Relaxed structures: P-3m1 ZrS2(0001) on R-3m Bi2Se3(0001)

4 cells of ZrS2(0001) on 3 of Bi2Se3(0001), with [2-1-10] along [10-10]; the film is strained by −2.3% and −2.3% in the plane and +2.6% along its normal. The learned potential PET-MAD placed the film on the substrate, for up to three pairs of terminations. DFT then relaxed up to 6 Å on each side of the interface, with the rest of the substrate held and the rest of the film rigid, and the same atoms of each slab alone.

The interface (18 Bi, 32 S, 27 Se and 16 Zr atoms), relaxed in r2SCAN+rVV10:
93
Lattice="0 7.1838 0 -6.2213 -3.5919 0 0 0 64" pbc="T T F"
Se -6.213 -3.585 6.836
Se -4.139 0.007 6.836
Se -2.066 3.599 6.836
Bi -4.141 -2.388 8.375
Bi -6.215 1.204 8.375
Bi -2.067 1.204 8.375
Se -6.216 -1.194 10.311
Se -2.069 -1.194 10.311
Se -4.143 2.398 10.311
Bi -4.148 0 12.23
Bi 0 0 12.23
Bi -2.074 3.592 12.23
Se -4.148 -2.395 13.789
Se -2.074 1.197 13.789
Se 0 4.789 13.789
Se -2.074 -1.197 16.536
Se -4.148 2.395 16.536
Se 0 2.395 16.536
Bi -4.148 0 18.095
Bi 0 0 18.095
Bi -2.074 3.592 18.095
Se -4.148 -2.395 20.03
Se -2.074 1.197 20.03
Se 0 4.789 20.03
Bi -2.074 -1.197 21.965
Bi -4.148 2.395 21.965
Bi 0 2.395 21.965
Se -4.148 0 23.524
Se 0 0 23.524
Se -2.074 3.592 23.524
Se -4.148 -2.395 26.271
Se -2.074 1.197 26.271
Se 0 4.789 26.271
Bi -2.074 -1.197 27.83
Bi -4.148 2.395 27.83
Bi 0 2.395 27.83
Se -4.149 -0.003 29.753
Se -2.076 3.59 29.762
Se -0.001 7.182 29.755
Bi -2.077 1.193 31.68
Bi -4.15 4.785 31.681
Bi -0.004 4.786 31.679
Se -4.139 2.398 33.225
Se -0.015 2.398 33.222
Se -2.073 5.969 33.225
S -5.242 -1.791 36.433
S -2.135 0.023 36.431
S -5.26 1.809 36.431
S -2.138 3.606 36.411
Zr -3.172 -1.782 37.903
Zr -0.064 0.013 37.914
Zr -3.177 1.812 37.903
Zr -0.065 3.602 37.903
S -4.212 0.014 39.381
S -1.106 1.813 39.387
S -4.208 3.607 39.388
S -1.103 5.397 39.388
S -5.252 -1.782 42.337
S -2.141 0.014 42.337
S -5.252 1.809 42.337
S -2.141 3.605 42.337
Zr -3.179 -1.782 43.819
Zr -0.068 0.014 43.819
Zr -3.179 1.81 43.819
Zr -0.068 3.606 43.819
S -4.218 0.014 45.301
S -1.107 1.81 45.301
S -4.218 3.606 45.301
S -1.107 5.402 45.301
S -5.252 -1.782 48.346
S -2.141 0.014 48.346
S -5.252 1.809 48.346
S -2.141 3.605 48.346
Zr -3.179 -1.782 49.829
Zr -0.068 0.014 49.829
Zr -3.179 1.81 49.829
Zr -0.068 3.606 49.829
S -4.218 0.014 51.311
S -1.107 1.81 51.311
S -4.218 3.606 51.311
S -1.107 5.402 51.311
S -5.252 -1.775 54.256
S -2.141 0.021 54.256
S -5.252 1.817 54.256
S -2.141 3.613 54.256
Zr -3.181 -1.782 55.731
Zr -0.071 0.014 55.731
Zr -3.181 1.81 55.731
Zr -0.071 3.606 55.731
S -4.216 0.02 57.213
S -1.105 1.816 57.213
S -4.216 3.612 57.213
S -1.105 5.408 57.213

The strained slab of P-3m1 ZrS2(0001) alone (32 S and 16 Zr atoms), relaxed in r2SCAN+rVV10:
48
Lattice="0 7.1838 0 -6.2213 -3.5919 0 0 0 34.56" pbc="T T F"
S -5.257 -1.783 6.904
S -2.145 0.012 6.903
S -5.258 1.808 6.903
S -2.144 3.605 6.904
Zr -3.18 -1.788 8.387
Zr -0.066 0.008 8.386
Zr -3.176 1.803 8.38
Zr -0.068 3.601 8.389
S -4.218 0.014 9.861
S -1.11 1.808 9.861
S -4.218 3.604 9.86
S -1.108 5.4 9.861
S -5.254 -1.784 12.781
S -2.143 0.012 12.781
S -5.254 1.808 12.781
S -2.143 3.604 12.781
Zr -3.181 -1.783 14.264
Zr -0.07 0.012 14.264
Zr -3.181 1.808 14.264
Zr -0.07 3.604 14.264
S -4.22 0.012 15.746
S -1.109 1.808 15.746
S -4.22 3.604 15.746
S -1.109 5.4 15.746
S -5.254 -1.784 18.791
S -2.143 0.012 18.791
S -5.254 1.808 18.791
S -2.143 3.604 18.791
Zr -3.181 -1.783 20.273
Zr -0.07 0.012 20.273
Zr -3.181 1.808 20.273
Zr -0.07 3.604 20.273
S -4.22 0.012 21.755
S -1.109 1.808 21.755
S -4.22 3.604 21.755
S -1.109 5.4 21.755
S -5.254 -1.776 24.7
S -2.144 0.019 24.7
S -5.254 1.815 24.7
S -2.144 3.611 24.7
Zr -3.184 -1.783 26.176
Zr -0.073 0.013 26.176
Zr -3.184 1.808 26.176
Zr -0.073 3.604 26.176
S -4.218 0.019 27.657
S -1.107 1.815 27.657
S -4.218 3.611 27.657
S -1.107 5.407 27.657
